Relaxed structures from a DFT study of interstitial H in amorphous In-Ga-Zn oxide (In:Ga:Zn = 2:1:1)

They can include metastable forms and reference structures, such as a clean host or a free molecule. Learned potentials proposed many of the starting structures, and made any amorphous part.

A periodic cell (Ga18HIn36O99Zn18, charge +1), relaxed in r2SCAN:
172
Lattice="13.0108 0 0 0 13.0108 0 0 0 13.0108" pbc="T T T"
In 12.261 0.552 0.17
O 7.266 3.39 0.165
Zn 5.186 6.327 0.248
O 5.746 10.542 0.216
Zn 8.034 5.152 0.314
O 8.896 6.906 0.312
O 11.628 6.818 0.45
Zn 4.294 3.253 0.614
Zn 10.482 11.06 0.681
O 5.351 1.35 0.792
O 12.835 4.046 0.77
In 1.283 10.644 0.778
Ga 7.177 1.688 0.882
Ga 0.198 5.837 1.112
O 6.335 7.676 1.101
O 3.23 9.822 1.258
O 4.528 4.961 1.374
Zn 11.079 3.366 1.498
O 9.614 4.698 1.474
Zn 2.449 7.882 1.489
O 0.567 8.747 1.505
O 2.893 2.323 1.567
Zn 1.029 2.722 1.648
O 12.354 11.166 1.823
In 3.545 0.438 1.987
O 12.865 1.081 2.044
In 10.253 6.745 2.122
Zn 6.016 10.674 2.094
O 1.704 6.216 2.171
O 8.22 1.704 2.387
O 9.735 11.773 2.381
O 1.942 11.923 2.492
O 10.389 8.847 2.599
Zn 12.251 9.372 2.778
Ga 0.141 12.49 2.836
O 12.124 5.933 2.909
O 4.808 12.081 2.948
In 8.599 3.707 2.976
Zn 9.393 0.444 3.118
Ga 4.971 4.909 3.138
In 6.989 7.747 3.056
O 7.6 9.899 3.062
O 6.514 3.904 3.195
Ga 9.4 10.224 3.339
O 10.654 3.035 3.448
O 5.208 9.35 3.387
In 3.313 10.369 3.358
O 0.97 3.376 3.51
O 8.569 6.399 3.491
O 5.373 6.603 3.823
O 2.673 8.271 3.812
In 0.859 6.923 3.915
O 3.01 1.016 4.198
Ga 2.491 2.838 4.322
In 12.228 4.236 4.262
O 3.881 4.088 4.388
O 12.922 8.685 4.512
O 12.951 12.338 4.613
Ga 4.152 7.689 4.709
Ga 6.351 9.874 4.804
Zn 6.541 3.126 4.923
In 4.768 12.931 5.018
O 9.645 0.571 5.125
O 8.53 3.851 5.118
O 9.86 10.584 5.125
Ga 8.8 5.788 5.247
Zn 1.794 12.699 5.213
O 6.401 1.259 5.344
O 3.267 11.301 5.311
O 7.55 8.585 5.37
O 6.386 11.541 5.488
O 0.32 5.639 5.606
O 10.586 5.793 5.551
In 10.08 2.579 5.838
In 11.302 11.998 5.782
O 4.99 8.975 5.864
O 12.027 3.101 6.066
In 7.854 12.886 6.051
O 2.234 3.039 6.188
Ga 0.396 9.061 6.214
O 3.991 6.592 6.272
O 7.607 6.152 6.541
O 5.803 3.748 6.601
In 3.803 4.5 6.607
Ga 11.85 6.297 6.729
In 8.855 9.471 6.733
O 2.117 8.96 6.862
O 12.433 10.484 6.941
O 1.257 0.022 7
O 4.206 0.456 7.044
In 5.991 7.451 7.082
In 0.58 3.992 7.249
In 3.833 10.22 7.159
O 12.782 7.73 7.384
O 8.697 11.479 7.495
O 11.207 0.104 7.587
In 5.521 1.919 7.633
In 2.498 1.455 7.793
O 9.185 2.9 7.788
O 10.084 8.226 7.826
O 7.204 0.679 7.95
In 7.255 4.659 7.962
O 2.286 5.269 8.041
In 2.801 7.313 8.029
O 11.985 5.146 8.24
O 7.355 8.641 8.257
In 0.694 11.562 8.266
O 3.829 3 8.458
O 4.567 8.514 8.478
O 5.734 5.95 8.611
O 5.398 11 8.622
Ga 10.01 12.21 8.633
O 0.894 2.464 8.664
Zn 12.322 1.332 8.805
In 11.782 8.906 8.836
Zn 8.724 7.333 8.946
O 2.688 10.932 8.884
Zn 7.101 12.044 8.987
Ga 8.241 1.867 9.057
O 6.614 2.956 9.178
O 8.761 5.447 9.216
In 10.287 4.028 9.349
Ga 6.109 9.381 9.458
O 10.719 10.765 9.525
O 0.296 10.066 9.708
O 9.049 0.277 9.772
O 0.059 12.811 9.831
In 2.868 4.142 9.895
Ga 4.179 11.76 9.863
O 3.292 0.45 10.028
Zn 12.779 5.881 9.997
O 2.161 7.843 9.974
O 11.314 2.326 10.124
Ga 2.064 9.676 10.334
O 7.568 10.641 10.268
Zn 5.473 6.603 10.382
O 11.917 7.565 10.507
O 0.986 4.542 10.635
O 8.65 2.853 10.655
O 5.731 12.626 10.749
O 8.959 7.996 10.83
O 3.769 5.72 10.891
In 9.526 9.996 11.021
O 11.165 4.936 11.055
O 5.882 8.463 11.084
Zn 12.209 11.318 11.062
In 1.58 0.352 11.172
In 6.656 3.707 11.18
O 3.679 10.49 11.208
In 9.682 1.264 11.607
O 4.567 3.094 11.586
Ga 2.542 6.894 11.562
In 4.684 1.061 11.744
In 12.527 3.39 11.664
In 10.317 6.656 11.755
O 6.574 5.706 11.86
O 1.477 9.419 12.066
In 7.108 11.672 12.117
O 11.303 9.862 12.247
O 10.741 12.488 12.2
O 0.755 1.833 12.28
In 12.77 8.331 12.445
O 0.546 12.033 12.413
O 1.038 6.588 12.523
In 7.497 8.307 12.525
O 7.896 0.515 12.638
H 3.482 11.953 12.554
Ga 4.309 9.482 12.683
O 3.738 7.684 12.826
O 3.228 12.86 12.815
O 8.53 10.229 12.852
O 10.967 2.231 12.953

A periodic cell (Ga18HIn36O99Zn18, charge +1), relaxed in HSE06:
172
Lattice="13.0108 0 0 0 13.0108 0 0 0 13.0108" pbc="T T T"
In 12.265 0.581 0.147
O 7.306 3.35 0.171
O 5.735 10.544 0.233
Zn 8.035 5.134 0.317
Zn 5.185 6.321 0.254
O 8.908 6.885 0.291
O 11.63 6.826 0.452
Zn 4.315 3.231 0.626
Zn 10.5 11.071 0.689
O 5.366 1.308 0.822
O 12.834 4.052 0.751
In 1.272 10.652 0.787
Ga 7.185 1.653 0.887
Ga 0.191 5.84 1.107
O 6.357 7.664 1.082
O 3.212 9.825 1.268
O 4.556 4.943 1.381
Zn 11.065 3.384 1.468
O 9.592 4.705 1.51
Zn 2.425 7.888 1.479
O 0.557 8.759 1.494
O 2.901 2.304 1.569
Zn 1.036 2.724 1.637
O 12.357 11.166 1.84
In 3.545 0.429 2.007
O 12.877 1.074 2.015
In 10.242 6.745 2.125
Zn 6.018 10.684 2.111
O 1.681 6.227 2.177
O 8.222 1.674 2.393
O 9.725 11.747 2.393
O 1.939 11.915 2.509
O 10.393 8.834 2.614
Zn 12.251 9.369 2.785
Ga 0.141 12.498 2.832
O 12.112 5.928 2.902
In 8.606 3.66 2.98
In 6.97 7.757 3.035
O 4.795 12.078 2.968
Zn 9.383 0.414 3.146
Ga 4.994 4.91 3.142
O 7.602 9.88 3.084
O 6.539 3.919 3.225
O 10.666 3.025 3.423
O 5.211 9.357 3.396
Ga 9.403 10.204 3.358
In 3.318 10.367 3.369
O 0.979 3.373 3.5
O 8.558 6.455 3.49
O 5.364 6.619 3.8
O 2.675 8.279 3.816
In 0.845 6.926 3.909
O 3.018 1.021 4.206
In 12.232 4.223 4.223
Ga 2.504 2.841 4.301
O 3.887 4.093 4.375
O 12.945 8.686 4.516
O 12.936 12.38 4.607
Ga 4.151 7.694 4.707
Ga 6.35 9.878 4.817
Zn 6.553 3.121 4.947
In 4.773 12.937 5.031
O 9.629 0.575 5.148
O 8.553 3.851 5.107
O 9.886 10.58 5.136
Ga 8.777 5.8 5.227
Zn 1.794 12.684 5.21
O 6.409 1.25 5.329
O 3.278 11.299 5.323
O 7.547 8.619 5.422
O 10.551 5.85 5.548
O 6.392 11.552 5.48
O 0.298 5.642 5.581
In 10.081 2.576 5.834
In 11.318 11.987 5.792
O 4.981 8.979 5.862
O 12.012 3.129 6.029
In 7.838 12.902 6.074
O 2.234 3.072 6.166
Ga 0.403 9.054 6.222
O 4 6.595 6.262
O 7.54 6.124 6.488
O 5.775 3.736 6.614
In 3.8 4.517 6.574
Ga 11.836 6.301 6.705
In 8.857 9.499 6.751
O 2.12 8.942 6.874
O 12.475 10.499 6.934
O 1.285 0.011 7.007
O 4.203 0.511 7.032
In 6.003 7.476 7.072
In 0.561 4.008 7.203
In 3.826 10.209 7.169
O 12.744 7.74 7.373
O 8.693 11.498 7.499
O 11.226 0.072 7.592
In 2.481 1.494 7.734
In 5.503 1.941 7.679
O 9.227 2.861 7.784
O 10.078 8.287 7.858
O 7.18 0.691 7.968
In 7.21 4.691 7.962
O 2.282 5.291 8.002
In 2.834 7.318 8.03
O 11.978 5.147 8.208
O 7.355 8.636 8.265
In 0.709 11.569 8.277
O 3.798 3.003 8.477
O 4.569 8.526 8.463
O 0.881 2.489 8.604
O 5.718 5.985 8.599
O 5.393 10.995 8.64
Ga 10.013 12.209 8.638
Zn 12.33 1.334 8.815
In 11.79 8.915 8.844
O 2.691 10.923 8.893
Ga 8.249 1.873 9.044
Zn 8.737 7.342 8.951
Zn 7.09 12.05 9.008
O 8.77 5.442 9.138
O 6.63 2.988 9.17
In 10.277 4.027 9.328
Ga 6.117 9.375 9.46
O 10.719 10.773 9.544
O 0.3 10.069 9.7
O 9.058 0.286 9.764
In 2.804 4.181 9.835
O 0.084 12.816 9.834
Ga 4.18 11.741 9.888
Zn 12.744 5.882 9.96
O 2.184 7.842 9.975
O 3.307 0.422 10.087
O 11.317 2.351 10.107
Ga 2.064 9.669 10.337
O 7.58 10.638 10.272
Zn 5.473 6.573 10.394
O 11.926 7.576 10.512
O 0.955 4.556 10.619
O 8.643 2.834 10.651
O 8.985 7.988 10.833
O 5.735 12.601 10.778
O 3.745 5.69 10.883
O 11.14 4.945 11.032
In 9.53 9.986 11.022
O 5.917 8.435 11.068
Zn 12.216 11.32 11.069
In 1.588 0.344 11.187
In 6.663 3.663 11.203
O 3.682 10.466 11.217
In 9.663 1.254 11.611
O 4.637 3.036 11.629
In 12.508 3.399 11.643
Ga 2.546 6.889 11.56
In 4.691 1.018 11.784
In 10.339 6.665 11.762
O 6.569 5.661 11.86
O 1.457 9.444 12.064
In 7.107 11.639 12.122
O 0.74 1.843 12.239
O 11.303 9.865 12.247
O 10.749 12.505 12.215
In 12.774 8.338 12.448
O 0.546 12.048 12.429
O 1.05 6.609 12.537
In 7.512 8.281 12.508
O 7.901 0.478 12.645
H 3.482 11.942 12.597
Ga 4.295 9.488 12.71
O 3.741 7.686 12.82
O 8.518 10.196 12.835
O 10.959 2.241 12.925
O 3.228 12.844 12.852

A periodic cell (Ga18HIn36O99Zn18, charge -1), relaxed in r2SCAN:
172
Lattice="13.0108 0 0 0 13.0108 0 0 0 13.0108" pbc="T T T"
O 7.304 3.381 0.171
Zn 5.187 6.405 0.23
O 5.727 10.509 0.208
In 12.216 0.604 0.255
Zn 8.06 5.169 0.272
O 8.933 6.922 0.265
O 11.649 6.896 0.426
Zn 4.531 3.258 0.652
O 12.85 4.122 0.747
Zn 10.501 11.07 0.694
O 5.427 1.376 0.839
Ga 7.258 1.67 0.91
In 1.225 10.775 0.898
Ga 0.184 5.934 1.054
O 6.412 7.632 1.126
O 3.154 9.957 1.331
O 9.646 4.709 1.431
O 4.587 5.016 1.357
Zn 1.303 3.101 1.468
Zn 11.106 3.355 1.512
Zn 2.446 7.934 1.528
O 0.573 8.752 1.481
O 3.057 2.522 1.72
In 3.435 0.477 1.867
O 12.269 11.063 1.944
O 1.494 12.635 2.024
O 1.708 6.188 2.091
In 10.269 6.742 2.094
Zn 5.864 10.691 2.103
O 11.742 0.863 2.254
O 8.386 1.717 2.349
O 9.597 11.752 2.293
O 10.352 8.808 2.641
Zn 12.258 9.299 2.838
Zn 9.857 0.572 2.88
In 8.603 3.743 2.945
O 12.148 5.945 2.893
O 4.631 12.074 2.93
Ga 12.875 12.557 2.88
O 7.533 9.889 3.028
Ga 4.996 4.917 3.125
In 7.062 7.739 3.073
O 6.51 3.857 3.155
Ga 9.352 10.242 3.286
O 0.948 3.256 3.423
O 5.117 9.366 3.412
O 10.647 3.156 3.483
O 8.604 6.333 3.482
In 3.209 10.312 3.52
H 1.479 10.578 3.589
O 2.723 8.05 3.807
O 5.474 6.576 3.857
In 0.92 6.858 3.902
O 3.008 0.999 4.208
In 12.286 4.234 4.243
Ga 2.516 2.815 4.263
O 3.86 4.133 4.359
O 12.895 8.555 4.549
Ga 4.217 7.628 4.729
O 12.937 12.444 4.667
Ga 6.346 9.869 4.771
Zn 6.569 3.119 4.9
In 4.775 12.947 4.988
O 9.74 0.587 5.114
O 8.526 3.857 5.112
O 9.863 10.599 5.075
Zn 1.801 12.711 5.229
O 6.426 1.255 5.289
Ga 8.845 5.777 5.251
O 7.584 8.584 5.302
O 6.429 11.548 5.426
O 3.356 11.364 5.452
O 0.372 5.604 5.599
O 10.624 5.781 5.583
In 10.115 2.599 5.783
In 11.291 12.012 5.799
O 5.034 8.944 5.872
In 7.913 12.897 5.944
O 12.066 3.102 6.05
O 2.26 3.038 6.154
Ga 0.434 9.046 6.201
O 4.05 6.558 6.303
O 7.66 6.177 6.543
O 5.84 3.762 6.572
In 3.815 4.474 6.6
Ga 11.913 6.29 6.73
In 8.873 9.486 6.681
O 2.171 8.925 6.803
O 12.48 10.478 6.928
O 1.285 0.063 7.026
O 4.26 0.503 7.048
In 6.016 7.435 7.101
In 0.625 3.964 7.235
In 3.871 10.218 7.177
O 12.832 7.724 7.399
O 8.751 11.502 7.439
O 11.308 0.059 7.646
In 5.574 1.94 7.613
O 9.241 2.937 7.763
O 10.117 8.267 7.792
O 7.276 0.7 7.878
In 2.561 1.419 7.898
In 7.318 4.659 7.939
In 2.822 7.317 8.03
O 2.308 5.28 8.06
O 12.054 5.149 8.246
O 7.383 8.675 8.206
In 0.69 11.614 8.287
O 3.874 3.04 8.453
O 4.592 8.505 8.476
O 5.785 5.92 8.608
O 5.412 11.017 8.603
Ga 10.02 12.218 8.621
O 0.949 2.492 8.678
Zn 12.407 1.328 8.844
In 11.809 8.931 8.819
O 2.683 10.944 8.848
Zn 8.758 7.371 8.918
Ga 8.297 1.886 9.013
Zn 7.09 12.093 8.952
O 6.671 2.961 9.147
O 8.823 5.478 9.181
In 10.35 4.061 9.325
Ga 6.139 9.404 9.442
O 10.737 10.788 9.528
O 9.074 0.305 9.745
O 0.3 10.097 9.713
Ga 4.175 11.796 9.85
In 2.919 4.168 9.911
O 0.175 12.861 9.913
O 3.253 0.462 9.981
Zn 12.857 5.898 10.033
O 2.161 7.873 9.971
O 11.356 2.348 10.1
O 7.583 10.685 10.229
Ga 2.086 9.714 10.315
Zn 5.548 6.579 10.373
O 11.977 7.598 10.493
O 8.693 2.874 10.627
O 1.034 4.517 10.674
O 5.747 12.657 10.702
O 9.018 8.024 10.787
O 3.805 5.764 10.917
O 11.219 4.969 11.041
O 6.03 8.386 10.99
In 9.525 10.031 11.014
O 3.784 10.384 11.056
Zn 12.189 11.395 11.055
In 6.694 3.671 11.177
In 1.665 0.318 11.393
In 9.679 1.275 11.599
O 4.64 3.077 11.586
Ga 2.599 6.972 11.572
In 12.543 3.375 11.654
In 10.369 6.704 11.722
In 4.683 1.024 11.802
O 6.602 5.673 11.864
O 1.539 9.572 12.088
In 7.071 11.668 12.105
O 11.294 9.89 12.243
O 10.711 12.524 12.197
O 1.043 6.656 12.448
In 12.829 8.435 12.419
O 0.768 1.867 12.478
In 7.501 8.322 12.52
O 0.398 12.058 12.477
O 7.885 0.519 12.596
Ga 4.115 9.695 12.742
O 8.497 10.227 12.82
O 3.229 12.977 12.788
O 10.978 2.313 12.892
O 3.743 7.802 12.856

A periodic cell (Ga18HIn36O99Zn18, charge -1), relaxed in HSE06:
172
Lattice="13.0108 0 0 0 13.0108 0 0 0 13.0108" pbc="T T T"
In 12.211 0.625 0.236
O 7.34 3.348 0.174
Zn 5.186 6.404 0.25
O 8.944 6.899 0.245
O 5.705 10.541 0.222
Zn 8.058 5.153 0.281
O 11.646 6.903 0.429
Zn 4.544 3.241 0.653
O 12.852 4.129 0.733
Zn 10.53 11.072 0.703
O 5.44 1.343 0.859
Ga 7.263 1.641 0.907
In 1.222 10.774 0.895
Ga 0.176 5.942 1.047
O 6.435 7.626 1.111
O 3.142 9.955 1.331
O 4.616 4.998 1.369
Zn 1.313 3.137 1.485
Zn 11.094 3.381 1.483
O 9.622 4.718 1.472
Zn 2.434 7.941 1.534
O 0.568 8.756 1.469
O 3.054 2.503 1.692
In 3.428 0.473 1.874
O 12.284 11.054 1.953
O 1.516 12.601 2.048
O 1.689 6.191 2.091
In 10.26 6.743 2.101
Zn 5.866 10.709 2.115
O 11.752 0.836 2.23
O 8.39 1.688 2.345
O 9.606 11.724 2.3
O 10.358 8.8 2.647
Zn 12.263 9.288 2.839
Zn 9.866 0.548 2.869
O 12.137 5.94 2.887
O 4.618 12.086 2.944
Ga 12.887 12.549 2.875
In 8.613 3.692 2.953
Ga 5.018 4.916 3.135
In 7.047 7.75 3.061
O 7.539 9.872 3.051
O 6.538 3.876 3.186
Ga 9.359 10.225 3.304
O 0.965 3.274 3.432
O 5.118 9.387 3.417
O 10.664 3.14 3.461
O 8.6 6.392 3.489
In 3.221 10.328 3.523
H 1.496 10.573 3.627
O 5.465 6.596 3.836
O 2.724 8.037 3.805
In 0.917 6.854 3.897
O 3.012 1.01 4.221
In 12.284 4.228 4.218
Ga 2.524 2.82 4.276
O 3.873 4.131 4.357
O 12.92 8.549 4.547
Ga 4.21 7.625 4.732
O 12.928 12.463 4.664
Ga 6.339 9.878 4.785
Zn 6.581 3.117 4.925
In 4.776 12.96 4.999
O 9.732 0.587 5.139
O 8.554 3.853 5.102
O 9.885 10.594 5.086
Ga 8.835 5.782 5.236
Zn 1.801 12.713 5.237
O 6.433 1.248 5.272
O 7.571 8.616 5.353
O 6.435 11.563 5.415
O 3.374 11.372 5.469
O 0.36 5.601 5.577
O 10.603 5.815 5.582
In 10.121 2.59 5.784
In 11.302 12.007 5.803
O 5.017 8.945 5.866
O 12.057 3.121 6.022
In 7.901 12.913 5.956
O 2.266 3.064 6.155
Ga 0.435 9.039 6.205
O 4.064 6.555 6.3
O 7.612 6.153 6.5
O 5.822 3.756 6.589
In 3.814 4.483 6.586
Ga 11.914 6.283 6.707
In 8.87 9.513 6.694
O 2.168 8.908 6.815
O 12.51 10.488 6.918
O 1.31 0.056 7.044
O 4.262 0.555 7.044
In 6.03 7.46 7.087
In 0.615 3.958 7.204
In 3.859 10.212 7.182
O 12.791 7.732 7.386
O 8.741 11.518 7.441
O 11.319 0.031 7.648
In 5.564 1.964 7.655
O 9.279 2.905 7.759
O 10.104 8.325 7.818
O 7.257 0.713 7.89
In 2.563 1.424 7.911
In 7.285 4.691 7.944
O 2.302 5.303 8.03
In 2.852 7.324 8.03
O 12.055 5.14 8.219
O 7.38 8.673 8.216
In 0.696 11.613 8.292
O 3.854 3.054 8.477
O 4.595 8.517 8.462
O 0.947 2.503 8.645
O 5.786 5.962 8.602
O 5.4 11.013 8.616
Ga 10.02 12.214 8.622
In 11.809 8.936 8.824
Zn 12.414 1.324 8.857
Zn 8.767 7.379 8.921
O 2.679 10.929 8.853
Ga 8.307 1.892 9
Zn 7.077 12.093 8.954
O 6.689 2.992 9.14
O 8.836 5.473 9.119
In 10.347 4.059 9.304
Ga 6.14 9.399 9.443
O 10.729 10.791 9.542
O 9.084 0.314 9.735
O 0.297 10.094 9.701
In 2.857 4.21 9.858
Ga 4.165 11.783 9.864
O 0.187 12.855 9.915
O 3.243 0.443 9.991
Zn 12.825 5.898 9.999
O 2.182 7.872 9.969
O 11.361 2.372 10.084
O 7.585 10.687 10.227
Ga 2.08 9.707 10.314
Zn 5.54 6.558 10.387
O 11.978 7.605 10.493
O 8.687 2.854 10.625
O 1.004 4.527 10.658
O 5.732 12.638 10.724
O 9.038 8.017 10.79
O 3.779 5.745 10.908
O 11.195 4.975 11.022
O 6.047 8.374 10.985
In 9.524 10.023 11.013
O 3.77 10.377 11.069
Zn 12.194 11.394 11.063
In 6.708 3.64 11.194
In 1.664 0.319 11.4
In 9.661 1.263 11.6
O 4.705 3.028 11.619
In 12.525 3.382 11.639
Ga 2.598 6.973 11.572
In 10.386 6.71 11.726
In 4.69 0.995 11.833
O 6.596 5.639 11.864
O 1.514 9.583 12.08
In 7.065 11.642 12.1
O 11.29 9.888 12.24
O 10.715 12.536 12.205
O 0.74 1.868 12.436
In 12.827 8.438 12.42
O 1.045 6.67 12.453
In 7.518 8.289 12.5
O 0.397 12.072 12.491
O 7.886 0.485 12.597
Ga 4.114 9.698 12.753
O 8.473 10.194 12.795
O 3.214 12.991 12.797
O 10.963 2.32 12.873
O 3.743 7.801 12.852

A periodic cell (Ga18In36O99Zn18), relaxed in r2SCAN:
171
Lattice="13.0108 0 0 0 13.0108 0 0 0 13.0108" pbc="T T T"
O 7.295 3.355 0.185
Zn 5.185 6.358 0.215
O 8.895 6.908 0.25
O 5.743 10.491 0.187
In 12.165 0.612 0.279
Zn 8.019 5.156 0.268
O 11.619 6.879 0.414
Zn 4.51 3.215 0.67
O 12.836 4.146 0.744
Zn 10.47 11.052 0.672
In 1.238 10.66 0.822
O 5.426 1.332 0.879
Ga 7.263 1.638 0.918
Ga 0.178 5.952 1.093
O 6.38 7.633 1.099
O 4.553 4.983 1.345
O 3.174 9.859 1.3
Zn 1.269 3.068 1.444
O 9.604 4.723 1.444
Zn 11.089 3.432 1.482
Zn 2.461 7.874 1.487
O 0.574 8.678 1.483
O 3.017 2.454 1.727
In 3.473 0.434 1.915
O 12.3 10.99 1.867
In 10.221 6.744 2.081
Zn 5.975 10.682 2.07
O 1.719 6.18 2.157
O 11.955 0.777 2.322
O 8.415 1.672 2.343
O 9.682 11.782 2.313
O 1.79 12.005 2.501
O 10.322 8.809 2.615
Zn 12.21 9.236 2.77
Zn 9.966 0.615 2.91
In 8.59 3.695 2.934
O 12.127 5.973 2.882
O 4.736 12.067 2.921
Ga 12.948 12.356 2.906
O 7.567 9.913 3.034
Ga 4.976 4.922 3.114
In 7.013 7.753 3.057
O 6.501 3.874 3.155
Ga 9.375 10.267 3.289
O 10.657 3.101 3.43
O 0.934 3.249 3.397
O 5.171 9.351 3.374
In 3.28 10.405 3.374
O 8.564 6.367 3.477
O 5.388 6.608 3.81
O 2.67 8.27 3.78
In 0.892 6.923 3.907
O 3.007 0.995 4.186
Ga 2.502 2.818 4.232
In 12.274 4.233 4.206
O 3.85 4.12 4.341
O 12.915 8.652 4.522
Ga 4.164 7.712 4.676
O 12.955 12.224 4.693
Ga 6.341 9.888 4.767
Zn 6.55 3.128 4.896
In 4.764 12.938 4.987
O 9.753 0.583 5.124
O 8.525 3.84 5.09
O 9.848 10.588 5.085
Ga 8.81 5.771 5.229
Zn 1.778 12.741 5.22
O 6.404 1.262 5.295
O 7.535 8.582 5.319
O 3.25 11.315 5.311
O 6.404 11.558 5.446
O 0.345 5.62 5.566
O 10.593 5.768 5.555
In 10.107 2.601 5.8
O 4.988 8.993 5.845
In 11.267 11.993 5.827
In 7.905 12.908 5.937
O 12.063 3.096 6.007
O 2.243 3.023 6.129
O 3.988 6.593 6.233
Ga 0.39 9.061 6.217
O 7.605 6.152 6.509
O 5.799 3.753 6.563
In 3.79 4.491 6.555
Ga 11.877 6.273 6.709
In 8.845 9.482 6.685
O 2.123 8.934 6.818
O 1.264 0.048 7.023
O 4.225 0.455 7.03
In 5.983 7.452 7.046
O 12.422 10.457 6.985
In 3.815 10.226 7.146
In 0.605 3.95 7.2
O 12.786 7.711 7.378
O 8.742 11.509 7.432
In 5.54 1.921 7.592
O 11.315 0.052 7.67
O 9.239 2.898 7.765
O 10.082 8.265 7.798
O 7.239 0.683 7.875
In 2.536 1.408 7.887
In 7.249 4.67 7.942
O 2.284 5.268 8.014
In 2.806 7.309 8.005
O 12.018 5.119 8.216
O 7.348 8.66 8.196
In 0.651 11.62 8.308
O 3.846 3.01 8.438
O 4.556 8.51 8.442
O 5.714 5.942 8.564
O 5.378 11.008 8.59
Ga 10.007 12.219 8.63
O 0.931 2.494 8.674
In 11.784 8.937 8.806
O 2.66 10.943 8.833
Zn 12.391 1.328 8.879
Zn 8.724 7.359 8.906
Zn 7.073 12.054 8.915
Ga 8.257 1.871 9.006
O 6.639 2.955 9.132
O 8.782 5.465 9.158
In 10.302 4.037 9.324
Ga 6.094 9.383 9.42
O 10.725 10.79 9.53
O 9.047 0.297 9.746
O 0.283 10.091 9.722
In 2.853 4.15 9.855
Ga 4.149 11.777 9.85
O 3.227 0.442 10.019
Zn 12.798 5.878 9.973
O 2.138 7.841 9.956
O 0.157 12.855 9.959
O 11.333 2.336 10.135
O 7.566 10.663 10.209
Ga 2.069 9.684 10.292
Zn 5.512 6.555 10.354
O 11.942 7.576 10.472
O 8.663 2.865 10.618
O 0.992 4.534 10.659
O 5.71 12.626 10.717
O 8.983 8.009 10.78
O 3.773 5.711 10.879
O 11.177 4.953 11.026
O 5.978 8.38 10.985
In 9.515 10.01 10.992
O 3.742 10.367 11.063
Zn 12.197 11.389 11.096
In 6.661 3.625 11.187
In 1.645 0.34 11.42
Ga 2.575 6.917 11.544
In 9.669 1.277 11.585
O 4.636 3.016 11.627
In 12.52 3.389 11.665
In 10.328 6.681 11.711
O 6.569 5.641 11.841
In 4.657 0.968 11.851
O 1.489 9.521 12.055
In 7.078 11.661 12.07
O 11.294 9.884 12.225
O 10.714 12.525 12.197
In 12.791 8.38 12.382
O 0.74 1.88 12.52
O 1.055 6.639 12.495
In 7.48 8.319 12.498
O 7.877 0.51 12.582
O 0.424 12.092 12.568
Ga 4.179 9.614 12.703
O 3.742 7.748 12.813
O 8.504 10.225 12.809
O 10.942 2.307 12.927
O 3.168 12.963 12.87
